Relaxed structures from a DFT study of cyclo[CCCHCHCH] adsorbed on Ni/Si-terminated NiSi(111)

They can include metastable forms and reference structures, such as a clean host or a free molecule. Learned potentials proposed many of the starting structures, and made any amorphous part.

A slab (C5H3Ni42Si48), relaxed in rev-vdW-DF2 with the first 51 atoms held:
98
Lattice="12.2077 0 0 -3.6401 9.4845 0 0 0 25" pbc="T T F"
Si 10.925 0.632 6
Si 5.643 3.794 6
Si 0.36 6.955 6
Ni 10.224 2.833 6.214
Ni 4.942 5.995 6.214
Ni -0.341 9.156 6.214
Si 5.426 0.475 6.349
Si 0.144 3.637 6.349
Si 7.069 6.798 6.349
Si 1.746 1.488 6.425
Si 8.671 4.65 6.425
Si 3.389 7.811 6.425
Ni 3.874 2.291 6.56
Ni -1.409 5.453 6.56
Ni 5.516 8.614 6.56
Si 8.455 1.331 6.774
Si 3.172 4.492 6.774
Si -2.11 7.654 6.774
Ni 6.365 2.25 7.511
Ni 1.083 5.412 7.511
Ni 8.008 8.573 7.511
Ni -0.119 1.743 7.78
Ni 6.806 4.905 7.78
Ni 1.523 8.066 7.78
Si 9.998 2.662 8.517
Si 4.716 5.824 8.517
Si -0.567 8.985 8.517
Ni 2.372 1.702 8.731
Ni 9.297 4.863 8.731
Ni 4.015 8.025 8.731
Si 6.102 0.357 8.942
Si 4.499 2.505 8.866
Si 0.82 3.518 8.942
Si -0.783 5.667 8.866
Si 7.745 6.68 8.942
Si 6.142 8.828 8.866
Ni 8.229 1.16 9.077
Ni 2.947 4.321 9.077
Ni -2.336 7.483 9.077
Si 0.603 0.2 9.291
Si 7.528 3.361 9.291
Si 2.246 6.522 9.291
Ni 10.721 1.119 10.028
Ni 5.438 4.28 10.028
Ni 0.156 7.441 10.028
Ni 4.236 0.612 10.296
Ni -1.046 3.773 10.296
Ni 5.879 6.934 10.296
Si 2.147 1.531 11.033
Si 9.072 4.692 11.033
Si 3.789 7.854 11.033
Ni 6.713 0.555 11.22
Ni 1.441 3.728 11.247
Ni 8.37 6.869 11.233
Si 8.836 1.323 11.394
Si 3.581 4.51 11.416
Si -1.697 7.667 11.415
Si 5.176 2.368 11.489
Si -0.108 5.542 11.471
Si 6.812 8.678 11.479
Ni 7.316 3.168 11.589
Ni 2.02 6.33 11.59
Ni -3.248 9.471 11.558
Si -0.288 2.219 11.792
Si 6.589 5.391 11.791
Si 1.331 8.555 11.797
Ni 9.776 3.099 12.466
Ni -0.791 9.464 12.544
Ni 4.476 6.302 12.559
Ni -2.006 5.778 12.837
Ni 3.302 2.621 12.859
Ni 4.932 8.936 12.883
Si 6.568 0.29 13.643
Si 8.186 6.577 13.635
Ni 5.777 2.534 13.713
Si 1.275 3.467 13.653
Ni 0.415 5.667 13.732
Ni 7.39 8.819 13.709
Si 0.955 0 13.948
Si 9.603 1.188 13.924
Ni -0.422 1.845 13.994
Si 7.909 3.356 13.99
Si 4.21 4.395 14.046
Ni 6.396 5.054 13.987
Si 2.558 6.361 13.953
Si -1.06 7.555 14.02
Ni 1.141 8.182 13.982
Si 4.234 0.918 14.218
Si -1.151 4.082 14.168
Si 5.831 7.248 14.259
C 9.004 2.448 15.331
C 10.352 3.1 15.587
C 8.586 1.917 16.609
H 7.656 1.376 16.774
C 10.645 2.878 16.933
H -0.655 3.21 17.437
C 9.574 2.167 17.546
H 9.548 1.854 18.589

A slab (C5H3Ni42Si48), relaxed in rev-vdW-DF2 with the first 51 atoms held:
98
Lattice="12.2077 0 0 -3.6401 9.4845 0 0 0 25" pbc="T T F"
Si 10.925 0.632 6
Si 5.643 3.794 6
Si 0.36 6.955 6
Ni 10.224 2.833 6.214
Ni 4.942 5.995 6.214
Ni -0.341 9.156 6.214
Si 5.426 0.475 6.349
Si 0.144 3.637 6.349
Si 7.069 6.798 6.349
Si 1.746 1.488 6.425
Si 8.671 4.65 6.425
Si 3.389 7.811 6.425
Ni 3.874 2.291 6.56
Ni -1.409 5.453 6.56
Ni 5.516 8.614 6.56
Si 8.455 1.331 6.774
Si 3.172 4.492 6.774
Si -2.11 7.654 6.774
Ni 6.365 2.25 7.511
Ni 1.083 5.412 7.511
Ni 8.008 8.573 7.511
Ni -0.119 1.743 7.78
Ni 6.806 4.905 7.78
Ni 1.523 8.066 7.78
Si 9.998 2.662 8.517
Si 4.716 5.824 8.517
Si -0.567 8.985 8.517
Ni 2.372 1.702 8.731
Ni 9.297 4.863 8.731
Ni 4.015 8.025 8.731
Si 6.102 0.357 8.942
Si 4.499 2.505 8.866
Si 0.82 3.518 8.942
Si -0.783 5.667 8.866
Si 7.745 6.68 8.942
Si 6.142 8.828 8.866
Ni 8.229 1.16 9.077
Ni 2.947 4.321 9.077
Ni -2.336 7.483 9.077
Si 0.603 0.2 9.291
Si 7.528 3.361 9.291
Si 2.246 6.522 9.291
Ni 10.721 1.119 10.028
Ni 5.438 4.28 10.028
Ni 0.156 7.441 10.028
Ni 4.236 0.612 10.296
Ni -1.046 3.773 10.296
Ni 5.879 6.934 10.296
Si 2.147 1.531 11.033
Si 9.072 4.692 11.033
Si 3.789 7.854 11.033
Ni 6.742 0.564 11.205
Ni 1.434 3.697 11.223
Ni 8.343 6.884 11.343
Si 8.872 1.334 11.408
Si 3.568 4.469 11.407
Si -1.716 7.659 11.436
Si 5.17 2.357 11.502
Si -0.102 5.524 11.465
Si 6.827 8.691 11.519
Ni 7.308 3.16 11.578
Ni 2.023 6.323 11.567
Ni -3.245 9.475 11.585
Si -0.342 2.22 11.788
Si 6.588 5.365 11.786
Si 1.363 8.555 11.771
Ni 9.753 3.123 12.55
Ni 4.464 6.269 12.48
Ni -0.766 9.465 12.521
Ni -1.981 5.758 12.822
Ni 3.271 2.608 12.877
Ni 4.935 8.94 12.863
Si 6.562 0.315 13.611
Si 1.242 3.466 13.622
Ni 5.7 2.531 13.734
Ni 0.446 5.687 13.712
Si 1.001 0.355 13.85
Ni 7.372 8.838 13.786
Si 2.587 6.333 13.941
Si 8.254 6.348 13.853
Si 9.484 1.237 14.045
Ni -0.563 1.951 13.995
Si 7.835 3.204 13.95
Ni 6.394 5.01 13.995
Si -0.952 7.529 13.983
Ni 1.206 8.186 13.96
Si 4.186 4.41 14.055
Si 5.76 7.186 14.122
Si 4.208 0.884 14.256
Si -1.129 4.138 14.26
C 8.591 7.72 15.116
C -2.247 8.305 15.141
C 8.001 8.05 16.365
C -2.093 8.914 16.444
H 7.005 7.744 16.685
H -1.19 9.419 16.785
C -3.282 8.776 17.151
H -3.474 9.163 18.15

A slab (C5H3Ni42Si48), relaxed in rev-vdW-DF2 with the first 51 atoms held:
98
Lattice="12.2077 0 0 -3.6401 9.4845 0 0 0 25" pbc="T T F"
Si 10.925 0.632 6
Si 5.643 3.794 6
Si 0.36 6.955 6
Ni 10.224 2.833 6.214
Ni 4.942 5.995 6.214
Ni -0.341 9.156 6.214
Si 5.426 0.475 6.349
Si 0.144 3.637 6.349
Si 7.069 6.798 6.349
Si 1.746 1.488 6.425
Si 8.671 4.65 6.425
Si 3.389 7.811 6.425
Ni 3.874 2.291 6.56
Ni -1.409 5.453 6.56
Ni 5.516 8.614 6.56
Si 8.455 1.331 6.774
Si 3.172 4.492 6.774
Si -2.11 7.654 6.774
Ni 6.365 2.25 7.511
Ni 1.083 5.412 7.511
Ni 8.008 8.573 7.511
Ni -0.119 1.743 7.78
Ni 6.806 4.905 7.78
Ni 1.523 8.066 7.78
Si 9.998 2.662 8.517
Si 4.716 5.824 8.517
Si -0.567 8.985 8.517
Ni 2.372 1.702 8.731
Ni 9.297 4.863 8.731
Ni 4.015 8.025 8.731
Si 6.102 0.357 8.942
Si 4.499 2.505 8.866
Si 0.82 3.518 8.942
Si -0.783 5.667 8.866
Si 7.745 6.68 8.942
Si 6.142 8.828 8.866
Ni 8.229 1.16 9.077
Ni 2.947 4.321 9.077
Ni -2.336 7.483 9.077
Si 0.603 0.2 9.291
Si 7.528 3.361 9.291
Si 2.246 6.522 9.291
Ni 10.721 1.119 10.028
Ni 5.438 4.28 10.028
Ni 0.156 7.441 10.028
Ni 4.236 0.612 10.296
Ni -1.046 3.773 10.296
Ni 5.879 6.934 10.296
Si 2.147 1.531 11.033
Si 9.072 4.692 11.033
Si 3.789 7.854 11.033
Ni 6.714 0.555 11.22
Ni 1.441 3.729 11.246
Ni 8.37 6.869 11.233
Si 8.837 1.323 11.395
Si 3.582 4.51 11.416
Si -1.697 7.668 11.414
Si 5.176 2.368 11.49
Si -0.108 5.542 11.47
Si 6.811 8.678 11.48
Ni 7.316 3.168 11.589
Ni 2.02 6.331 11.59
Ni -3.248 9.471 11.558
Si -0.288 2.219 11.791
Si 6.589 5.391 11.791
Si 1.331 8.555 11.797
Ni 9.776 3.099 12.467
Ni -0.791 9.465 12.544
Ni 4.476 6.303 12.56
Ni -2.007 5.779 12.836
Ni 3.302 2.622 12.859
Ni 4.931 8.938 12.884
Si 6.568 0.292 13.644
Si 8.186 6.579 13.635
Ni 5.777 2.535 13.713
Si 1.275 3.469 13.652
Ni 0.415 5.669 13.732
Ni 7.389 8.821 13.71
Si 0.955 0.003 13.947
Si 9.601 1.19 13.929
Ni -0.423 1.847 13.992
Si 7.91 3.359 13.99
Si 4.209 4.397 14.046
Ni 6.396 5.055 13.987
Si 2.558 6.364 13.953
Si -1.061 7.556 14.019
Ni 1.141 8.184 13.982
Si 4.234 0.92 14.219
Si -1.152 4.085 14.167
Si 5.83 7.25 14.259
C 9.003 2.455 15.335
C 10.348 3.113 15.591
C 8.58 1.939 16.617
H 7.649 1.398 16.784
C 10.634 2.91 16.942
H -0.672 3.253 17.449
C 9.56 2.204 17.558
H 9.528 1.908 18.606

A slab (C5H3Ni42Si48), relaxed in rev-vdW-DF2 with the first 51 atoms held:
98
Lattice="12.2077 0 0 -3.6401 9.4845 0 0 0 25" pbc="T T F"
Si 10.925 0.632 6
Si 5.643 3.794 6
Si 0.36 6.955 6
Ni 10.224 2.833 6.214
Ni 4.942 5.995 6.214
Ni -0.341 9.156 6.214
Si 5.426 0.475 6.349
Si 0.144 3.637 6.349
Si 7.069 6.798 6.349
Si 1.746 1.488 6.425
Si 8.671 4.65 6.425
Si 3.389 7.811 6.425
Ni 3.874 2.291 6.56
Ni -1.409 5.453 6.56
Ni 5.516 8.614 6.56
Si 8.455 1.331 6.774
Si 3.172 4.492 6.774
Si -2.11 7.654 6.774
Ni 6.365 2.25 7.511
Ni 1.083 5.412 7.511
Ni 8.008 8.573 7.511
Ni -0.119 1.743 7.78
Ni 6.806 4.905 7.78
Ni 1.523 8.066 7.78
Si 9.998 2.662 8.517
Si 4.716 5.824 8.517
Si -0.567 8.985 8.517
Ni 2.372 1.702 8.731
Ni 9.297 4.863 8.731
Ni 4.015 8.025 8.731
Si 6.102 0.357 8.942
Si 4.499 2.505 8.866
Si 0.82 3.518 8.942
Si -0.783 5.667 8.866
Si 7.745 6.68 8.942
Si 6.142 8.828 8.866
Ni 8.229 1.16 9.077
Ni 2.947 4.321 9.077
Ni -2.336 7.483 9.077
Si 0.603 0.2 9.291
Si 7.528 3.361 9.291
Si 2.246 6.522 9.291
Ni 10.721 1.119 10.028
Ni 5.438 4.28 10.028
Ni 0.156 7.441 10.028
Ni 4.236 0.612 10.296
Ni -1.046 3.773 10.296
Ni 5.879 6.934 10.296
Si 2.147 1.531 11.033
Si 9.072 4.692 11.033
Si 3.789 7.854 11.033
Ni 6.731 0.541 11.23
Ni 8.381 6.886 11.218
Ni 1.428 3.699 11.258
Si 8.866 1.349 11.398
Si 3.592 4.526 11.378
Si -0.12 5.565 11.43
Si -1.704 7.696 11.433
Si 5.214 2.368 11.45
Si 6.819 8.688 11.5
Ni 7.315 3.185 11.575
Ni 2.022 6.298 11.61
Ni 0.379 0.05 11.674
Si -0.532 2.202 11.825
Si 6.606 5.41 11.801
Si 1.286 8.546 11.814
Ni 2.831 0.006 12.623
Ni 9.699 3.146 12.584
Ni 4.48 6.33 12.558
Ni 3.359 2.577 12.742
Ni -1.968 5.733 12.827
Ni 4.935 8.974 12.888
Ni 1.032 1.956 13.428
Si 6.54 0.353 13.609
Si 1.853 4.116 13.596
Si 8.193 6.61 13.596
Ni 5.732 2.583 13.706
Ni 7.381 8.866 13.741
Ni 0.425 5.771 13.758
Si 7.836 3.391 13.93
Si -0.736 3.786 13.901
Si 2.614 6.635 13.938
Si 9.242 1.344 14.031
Si 4.26 4.413 13.997
Ni 6.399 5.123 14.02
Si -1.044 7.484 14.032
Ni 1.105 8.302 14.031
Si -2.647 9.15 14.189
Si 4.192 1.008 14.294
Si 5.77 7.291 14.277
C -0.453 2.304 15.027
C 10.758 1.22 15.108
C 0.741 1.843 15.641
C 11.348 0.137 15.813
C 0.564 0.444 16.047
H 1.595 2.445 15.953
H 7.193 8.789 16.29
H -2.499 9.479 16.858

A slab (C5H3Ni42Si48), relaxed in rev-vdW-DF2 with the first 51 atoms held:
98
Lattice="12.2077 0 0 -3.6401 9.4845 0 0 0 25" pbc="T T F"
Si 10.925 0.632 6
Si 5.643 3.794 6
Si 0.36 6.955 6
Ni 10.224 2.833 6.214
Ni 4.942 5.995 6.214
Ni -0.341 9.156 6.214
Si 5.426 0.475 6.349
Si 0.144 3.637 6.349
Si 7.069 6.798 6.349
Si 1.746 1.488 6.425
Si 8.671 4.65 6.425
Si 3.389 7.811 6.425
Ni 3.874 2.291 6.56
Ni -1.409 5.453 6.56
Ni 5.516 8.614 6.56
Si 8.455 1.331 6.774
Si 3.172 4.492 6.774
Si -2.11 7.654 6.774
Ni 6.365 2.25 7.511
Ni 1.083 5.412 7.511
Ni 8.008 8.573 7.511
Ni -0.119 1.743 7.78
Ni 6.806 4.905 7.78
Ni 1.523 8.066 7.78
Si 9.998 2.662 8.517
Si 4.716 5.824 8.517
Si -0.567 8.985 8.517
Ni 2.372 1.702 8.731
Ni 9.297 4.863 8.731
Ni 4.015 8.025 8.731
Si 6.102 0.357 8.942
Si 4.499 2.505 8.866
Si 0.82 3.518 8.942
Si -0.783 5.667 8.866
Si 7.745 6.68 8.942
Si 6.142 8.828 8.866
Ni 8.229 1.16 9.077
Ni 2.947 4.321 9.077
Ni -2.336 7.483 9.077
Si 0.603 0.2 9.291
Si 7.528 3.361 9.291
Si 2.246 6.522 9.291
Ni 10.721 1.119 10.028
Ni 5.438 4.28 10.028
Ni 0.156 7.441 10.028
Ni 4.236 0.612 10.296
Ni -1.046 3.773 10.296
Ni 5.879 6.934 10.296
Si 2.147 1.531 11.033
Si 9.072 4.692 11.033
Si 3.789 7.854 11.033
Ni 6.724 0.556 11.234
Ni 1.431 3.726 11.239
Ni 8.349 6.878 11.261
Si 8.847 1.35 11.385
Si 3.577 4.504 11.421
Si -1.712 7.659 11.414
Si 6.793 8.7 11.447
Si 5.165 2.365 11.505
Ni 7.294 3.16 11.538
Si -0.115 5.54 11.48
Ni 2.017 6.326 11.586
Ni -3.255 9.481 11.556
Si -0.299 2.216 11.803
Si 6.582 5.376 11.805
Si 1.337 8.547 11.79
Ni -0.77 9.454 12.51
Ni 9.745 3.106 12.579
Ni 4.467 6.311 12.56
Ni -2.007 5.773 12.849
Ni 3.281 2.609 12.867
Ni 4.947 8.976 12.9
Si 6.568 0.3 13.649
Si 1.241 3.461 13.631
Ni 7.434 8.777 13.608
Ni 5.751 2.532 13.734
Ni 0.396 5.666 13.735
Si 8.185 6.533 13.656
Si 7.842 3.413 13.835
Si 0.994 0.003 13.909
Si 9.522 1.226 14.016
Ni -0.421 1.801 13.999
Si 4.174 4.393 14.037
Ni 6.343 5.08 14.014
Si 2.54 6.333 13.953
Si -1.051 7.56 14.023
Ni 1.155 8.178 13.98
Si 4.21 0.898 14.226
Si 5.843 7.283 14.222
Si -1.198 4.098 14.272
C 10.235 1.761 15.628
C 10.676 3.17 15.826
C 10.428 1.09 16.879
H 10.175 0.05 17.079
C -1.09 3.267 17.151
H -0.655 4.155 17.607
C 10.937 2.009 17.793
H 11.164 1.802 18.838
